Relaxed structures: Pnma Ir2Si(010) on P3221 SiO2(10-10)

2 cells of Ir2Si(010) on 3 of SiO2(10-10), with [100] along [0001]; the film is strained by +2.2% and −4.4% in the plane and +1.5% along its normal. The learned potential PET-MAD placed the film on the substrate, for up to three pairs of terminations. DFT then relaxed up to 6 Å on each side of the interface, with the rest of the substrate held and the rest of the film rigid, and the same atoms of each slab alone.

The interface (48 Ir, 90 O and 69 Si atoms), relaxed in r2SCAN+rVV10:
207
Lattice="0 5.3827 0 -14.622 0 0 0 0 46.08" pbc="T T F"
O -10.149 4.505 6.608
O -5.275 4.505 6.608
O -0.401 4.505 6.608
Si -9.779 3.753 7.859
Si -4.905 3.753 7.859
Si -0.031 3.753 7.859
O -10.487 2.419 8.401
O -5.613 2.419 8.401
O -0.739 2.419 8.401
O -13.547 4.196 8.955
O -8.673 4.196 8.955
O -3.799 4.196 8.955
O -12.494 1.178 9.545
O -7.62 1.178 9.545
O -2.746 1.178 9.545
Si -11.027 1.794 9.791
Si -6.153 1.794 9.791
Si -1.279 1.794 9.791
Si -13.462 5.38 10.067
Si -8.588 5.38 10.067
Si -3.714 5.38 10.067
O -10.067 0.599 10.297
O -5.193 0.599 10.297
O -0.319 0.599 10.297
O -11.06 2.972 10.893
O -6.186 2.972 10.893
O -1.312 2.972 10.893
O -12.926 4.76 11.45
O -8.052 4.76 11.45
O -3.178 4.76 11.45
Si -12.003 3.579 12.053
Si -7.129 3.579 12.053
Si -2.255 3.579 12.053
O -12.946 2.396 12.618
O -8.072 2.396 12.618
O -3.198 2.396 12.618
O -11.078 4.193 13.218
O -6.204 4.193 13.218
O -1.33 4.193 13.218
O -10.093 1.19 13.787
O -5.219 1.19 13.787
O -0.345 1.19 13.787
Si -13.49 1.794 14.012
Si -8.616 1.794 14.012
Si -3.742 1.794 14.012
Si -11.053 0 14.313
Si -6.179 0 14.313
Si -1.305 0 14.313
O -12.53 0.604 14.538
O -7.656 0.604 14.538
O -2.782 0.604 14.538
O -13.515 2.984 15.107
O -8.641 2.984 15.107
O -3.767 2.984 15.107
O -10.51 4.779 15.705
O -5.636 4.779 15.705
O -0.762 4.779 15.705
Si -14.449 3.588 16.273
Si -9.575 3.588 16.273
Si -4.701 3.588 16.273
O -10.51 2.398 16.841
O -5.636 2.398 16.841
O -0.762 2.398 16.841
O -13.515 4.193 17.439
O -8.641 4.193 17.439
O -3.767 4.193 17.439
O -12.53 1.19 18.008
O -7.656 1.19 18.008
O -2.782 1.19 18.008
Si -11.053 1.794 18.233
Si -6.179 1.794 18.233
Si -1.305 1.794 18.233
Si -13.49 0 18.534
Si -8.616 0 18.534
Si -3.742 0 18.534
O -10.093 0.604 18.759
O -5.219 0.604 18.759
O -0.345 0.604 18.759
O -11.078 2.984 19.328
O -6.204 2.984 19.328
O -1.33 2.984 19.328
O -12.947 4.779 19.926
O -8.073 4.779 19.926
O -3.199 4.779 19.926
Si -12.012 3.588 20.494
Si -7.138 3.588 20.494
Si -2.264 3.588 20.494
O -12.947 2.398 21.062
O -8.073 2.398 21.062
O -3.199 2.398 21.062
O -11.078 4.193 21.66
O -6.204 4.193 21.66
O -1.33 4.193 21.66
O -10.093 1.19 22.229
O -5.219 1.19 22.229
O -0.345 1.19 22.229
Si -13.49 1.794 22.454
Si -8.616 1.794 22.454
Si -3.742 1.794 22.454
Si -1.315 0.006 22.746
Si -6.17 0.005 22.753
Si -11.039 5.38 22.763
O -12.52 0.611 22.98
O -7.651 0.596 22.953
O -2.793 0.594 22.968
O -13.542 3.023 23.478
O -3.728 3.003 23.534
O -8.746 2.881 23.675
O -5.572 4.828 24.14
O -0.797 4.767 24.147
O -10.44 4.822 24.154
Si -14.586 3.466 24.606
Si -4.702 3.579 24.686
Si -9.638 3.589 24.84
O -0.954 2.241 24.988
O -5.743 2.395 25.035
O -10.793 2.62 25.473
O -13.712 3.773 25.904
O -12.492 0.658 25.956
O -3.865 4.002 25.999
O -7.714 1.048 26.07
O -8.733 4.087 26.091
O -2.774 0.952 26.291
Si -1.333 1.617 26.424
Si -6.3 1.734 26.381
Si -11.313 1.572 26.562
Si -13.458 5.057 26.846
O -5.239 0.642 26.941
O -0.257 0.529 26.971
Si -3.767 5.264 27.046
Si -8.553 0.043 27.059
O -10.092 0.654 27.083
O -6.517 2.909 27.504
O -1.299 2.81 27.556
O -11.999 2.162 27.976
Si -7.473 3.192 28.874
Ir -12.891 4.237 28.898
Si -0.516 3.351 28.974
Ir -7.695 0.088 29.32
Si -12.381 1.082 29.27
Ir -3.22 4.875 29.277
Ir -0.607 0.253 29.411
Si -5.352 0.512 29.367
Ir -2.542 2.159 29.485
Ir -9.487 2.287 29.522
Ir -5.132 2.919 29.575
Ir -10.367 4.972 29.602
Ir -13.867 2.27 30.762
Si -11.329 3.684 31.279
Si -9.012 0.942 31.389
Si -1.482 1.131 31.397
Ir -4.031 1.217 31.406
Ir -6.852 1.994 31.401
Si -3.869 3.632 31.427
Ir -8.763 3.939 31.435
Ir -1.448 3.954 31.375
Ir -13.457 4.865 31.432
Ir -11.425 1.337 31.462
Ir -6.077 4.716 31.465
Ir -7.755 0.304 33.435
Ir -0.47 0.307 33.435
Si -12.692 0.611 33.43
Si -5.37 0.589 33.427
Ir -9.755 2.277 33.416
Ir -2.409 2.281 33.377
Ir -12.525 3.02 33.398
Ir -5.157 2.978 33.437
Si -7.53 3.268 33.432
Si -0.228 3.309 33.386
Ir -10.464 4.937 33.369
Ir -3.141 4.949 33.403
Si -9.028 1 35.415
Si -1.717 1 35.415
Ir -11.426 1.25 35.423
Ir -4.115 1.25 35.423
Ir -14.12 1.976 35.438
Ir -6.809 1.976 35.438
Si -11.206 3.69 35.411
Si -3.895 3.69 35.411
Ir -8.807 3.942 35.425
Ir -1.496 3.942 35.425
Ir -13.425 4.667 35.433
Ir -6.114 4.667 35.433
Ir -7.794 0.324 37.4
Ir -0.483 0.324 37.4
Ir -9.79 2.254 37.424
Ir -2.479 2.254 37.424
Ir -12.437 3.015 37.4
Ir -5.126 3.015 37.4
Ir -10.442 4.946 37.421
Ir -3.131 4.946 37.421
Si -12.662 0.584 37.471
Si -5.351 0.584 37.471
Si -7.569 3.276 37.47
Si -0.258 3.276 37.47
Ir -11.396 1.28 39.402
Ir -4.085 1.28 39.402
Ir -14.135 2.019 39.369
Ir -6.824 2.019 39.369
Ir -8.836 3.966 39.401
Ir -1.525 3.966 39.401
Ir -13.411 4.712 39.372
Ir -6.1 4.712 39.372
Si -8.955 1.006 39.499
Si -1.644 1.006 39.499
Si -11.278 3.703 39.5
Si -3.967 3.703 39.5

The strained slab of Pnma Ir2Si(010) alone (48 Ir and 24 Si atoms), relaxed in r2SCAN+rVV10:
72
Lattice="0 5.3827 0 -14.622 0 0 0 0 24" pbc="T T F"
Si -12.553 0.549 6.9
Si -5.242 0.548 6.9
Si -7.585 3.242 6.9
Si -0.274 3.241 6.9
Ir -7.696 0.248 7.028
Ir -0.385 0.248 7.029
Ir -9.692 2.197 7.043
Ir -2.381 2.197 7.043
Ir -12.441 2.938 7.029
Ir -5.13 2.938 7.029
Ir -10.445 4.888 7.042
Ir -3.134 4.888 7.042
Si -8.983 0.954 8.959
Si -1.672 0.954 8.959
Ir -11.392 1.241 9.024
Ir -4.081 1.241 9.024
Ir -14.076 1.998 8.976
Ir -6.765 1.998 8.976
Si -11.155 3.645 8.958
Si -3.844 3.645 8.958
Ir -8.745 3.933 9.024
Ir -1.435 3.933 9.024
Ir -13.373 4.689 8.976
Ir -6.062 4.689 8.975
Ir -7.708 0.311 11.001
Ir -0.397 0.311 11.001
Si -12.649 0.585 10.993
Si -5.338 0.585 10.993
Ir -9.704 2.275 10.987
Ir -2.393 2.275 10.987
Ir -12.431 3.001 10.999
Ir -5.12 3.001 10.999
Si -7.489 3.277 10.995
Si -0.177 3.277 10.995
Ir -10.434 4.965 10.986
Ir -3.123 4.965 10.986
Si -8.98 1 12.995
Si -1.669 1 12.995
Ir -11.378 1.25 13.003
Ir -4.067 1.25 13.003
Ir -14.072 1.977 13.018
Ir -6.761 1.977 13.018
Si -11.158 3.69 12.991
Si -3.847 3.69 12.991
Ir -8.759 3.942 13.006
Ir -1.448 3.942 13.006
Ir -13.377 4.668 13.013
Ir -6.066 4.668 13.013
Ir -7.746 0.324 14.98
Ir -0.435 0.324 14.98
Ir -9.742 2.255 15.005
Ir -2.432 2.255 15.005
Ir -12.389 3.015 14.981
Ir -5.079 3.015 14.981
Si -7.521 3.276 15.05
Si -0.21 3.276 15.05
Ir -10.394 4.947 15.001
Ir -3.083 4.947 15.001
Si -12.614 0.585 15.051
Si -5.303 0.585 15.051
Ir -14.087 2.02 16.949
Ir -6.776 2.02 16.949
Ir -11.348 1.28 16.982
Ir -4.037 1.28 16.982
Ir -8.788 3.967 16.981
Ir -1.477 3.967 16.981
Ir -13.363 4.712 16.952
Ir -6.052 4.712 16.952
Si -8.907 1.006 17.079
Si -1.596 1.006 17.079
Si -11.23 3.703 17.081
Si -3.919 3.703 17.081

The interface (48 Ir, 90 O and 69 Si atoms), relaxed in r2SCAN+rVV10:
207
Lattice="0 5.3827 0 -14.622 0 0 0 0 46.08" pbc="T T F"
O -13.638 3.945 6.929
O -8.764 3.945 6.929
O -3.89 3.945 6.929
O -11.87 0.761 7.168
O -6.996 0.761 7.168
O -2.122 0.761 7.168
Si -13.154 5.165 7.719
Si -8.28 5.165 7.719
Si -3.406 5.165 7.719
Si -10.784 1.584 7.936
Si -5.91 1.584 7.936
Si -1.036 1.584 7.936
O -14.216 1.032 8.025
O -9.342 1.032 8.025
O -4.468 1.032 8.025
O -11.064 2.802 8.881
O -6.19 2.802 8.881
O -1.316 2.802 8.881
O -12.652 4.863 9.283
O -7.778 4.863 9.283
O -2.904 4.863 9.283
Si -11.986 3.586 9.978
Si -7.112 3.586 9.978
Si -2.238 3.586 9.978
O -12.996 2.469 10.553
O -8.122 2.469 10.553
O -3.248 2.469 10.553
O -11.05 4.16 11.164
O -6.176 4.16 11.164
O -1.302 4.16 11.164
O -10.09 1.18 11.688
O -5.216 1.18 11.688
O -0.342 1.18 11.688
Si -13.493 1.802 11.932
Si -8.619 1.802 11.932
Si -3.745 1.802 11.932
Si -11.053 0 12.233
Si -6.179 0 12.233
Si -1.305 0 12.233
O -12.53 0.604 12.459
O -7.656 0.604 12.459
O -2.782 0.604 12.459
O -13.515 2.984 13.028
O -8.641 2.984 13.028
O -3.767 2.984 13.028
O -10.51 4.779 13.626
O -5.636 4.779 13.626
O -0.762 4.779 13.626
Si -14.449 3.588 14.194
Si -9.575 3.588 14.194
Si -4.701 3.588 14.194
O -10.51 2.398 14.762
O -5.636 2.398 14.762
O -0.762 2.398 14.762
O -13.515 4.193 15.36
O -8.641 4.193 15.36
O -3.767 4.193 15.36
O -12.53 1.19 15.928
O -7.656 1.19 15.928
O -2.782 1.19 15.928
Si -11.053 1.794 16.154
Si -6.179 1.794 16.154
Si -1.305 1.794 16.154
Si -13.49 0 16.454
Si -8.616 0 16.454
Si -3.742 0 16.454
O -10.093 0.604 16.68
O -5.219 0.604 16.68
O -0.345 0.604 16.68
O -11.078 2.984 17.249
O -6.204 2.984 17.249
O -1.33 2.984 17.249
O -12.947 4.779 17.847
O -8.073 4.779 17.847
O -3.199 4.779 17.847
Si -12.012 3.588 18.415
Si -7.138 3.588 18.415
Si -2.264 3.588 18.415
O -12.947 2.398 18.983
O -8.073 2.398 18.983
O -3.199 2.398 18.983
O -11.078 4.193 19.581
O -6.204 4.193 19.581
O -1.33 4.193 19.581
O -10.093 1.19 20.149
O -5.219 1.19 20.149
O -0.345 1.19 20.149
Si -13.49 1.794 20.375
Si -8.616 1.794 20.375
Si -3.742 1.794 20.375
Si -11.053 0 20.675
Si -6.179 0 20.675
Si -1.305 0 20.675
O -12.53 0.604 20.901
O -7.656 0.604 20.901
O -2.782 0.604 20.901
O -13.515 2.984 21.47
O -8.641 2.984 21.47
O -3.767 2.984 21.47
O -10.507 4.77 22.065
O -5.624 4.775 22.069
O -0.771 4.794 22.071
Si -14.426 3.625 22.622
Si -4.707 3.568 22.641
Si -9.58 3.579 22.65
O -10.517 2.385 23.226
O -5.638 2.365 23.176
O -0.733 2.446 23.218
O -13.421 4.293 23.687
O -3.777 4.107 23.846
O -8.711 4.166 23.876
O -7.65 1.122 24.241
O -2.776 1.101 24.266
Si -1.327 1.746 24.536
O -12.484 1.259 24.566
Si -6.193 1.732 24.551
Si -10.994 1.887 24.688
Si -13.477 0.02 24.856
Si -8.594 0.011 24.929
Si -3.731 5.338 24.898
O -0.35 0.572 25.04
O -5.222 0.543 25.08
O -10.043 0.686 25.226
O -6.341 2.901 25.65
O -1.42 2.87 25.695
O -10.996 3.19 25.678
O -13.128 4.636 26.228
O -3.111 4.764 26.307
O -7.912 4.872 26.31
O -3.861 2.292 26.733
Si -2.537 3.284 26.787
Si -7.281 3.437 26.863
Si -11.891 3.83 26.887
O -8.585 2.467 27.061
O -12.495 2.351 27.536
Si -4.343 2.131 28.324
Si -11.45 1.708 28.752
Ir -9.209 2.512 29.001
Ir -1.924 2.695 29.029
Ir -6.23 3.335 29.011
Ir -11.397 4.796 28.973
Si -1.892 5.06 29.022
Ir -14.341 0.496 29.11
Ir -7.005 0.664 29.065
Si -9.072 4.972 29.074
Ir -4.321 5.292 29.125
Ir -13.723 3.17 29.178
Ir -12.546 1.515 30.997
Si -0.38 1.828 30.968
Si -7.714 1.916 30.951
Si -12.807 4.482 31.002
Ir -9.9 0.822 31.087
Ir -2.607 0.864 31.075
Ir -5.313 1.599 31.082
Ir -3.34 3.536 31.118
Ir -0.623 4.236 31.054
Ir -7.9 4.289 31.091
Si -5.509 4.585 31.078
Ir -10.585 3.474 31.171
Ir -14.28 0.541 33.033
Ir -13.558 3.225 33.033
Ir -6.963 0.571 33.054
Si -11.35 2.212 33.077
Si -4.043 2.239 33.066
Ir -8.941 2.503 33.084
Ir -1.651 2.513 33.083
Ir -6.25 3.252 33.072
Si -9.181 4.912 33.078
Si -1.888 4.919 33.064
Ir -11.565 5.211 33.077
Ir -4.251 5.215 33.116
Ir -9.912 0.848 35.094
Ir -2.601 0.848 35.094
Ir -12.606 1.574 35.079
Ir -5.295 1.574 35.079
Si -7.693 1.824 35.07
Si -0.382 1.824 35.07
Ir -10.607 3.539 35.089
Ir -3.296 3.539 35.089
Ir -7.914 4.265 35.081
Ir -0.603 4.265 35.081
Si -12.826 4.517 35.067
Si -5.515 4.517 35.067
Ir -14.242 0.57 37.08
Ir -6.931 0.57 37.08
Si -11.37 2.24 37.127
Si -4.059 2.24 37.127
Ir -8.927 2.5 37.055
Ir -1.616 2.5 37.055
Ir -13.59 3.261 37.076
Ir -6.279 3.261 37.076
Si -9.152 4.931 37.125
Si -1.841 4.931 37.125
Ir -11.594 5.192 37.056
Ir -4.283 5.192 37.056
Ir -9.897 0.805 39.025
Ir -2.586 0.805 39.025
Ir -10.621 3.495 39.027
Ir -3.31 3.495 39.027
Ir -12.636 1.544 39.058
Ir -5.325 1.544 39.058
Ir -7.885 4.24 39.057
Ir -0.574 4.24 39.057
Si -7.766 1.818 39.155
Si -0.455 1.818 39.155
Si -12.754 4.504 39.156
Si -5.443 4.504 39.156
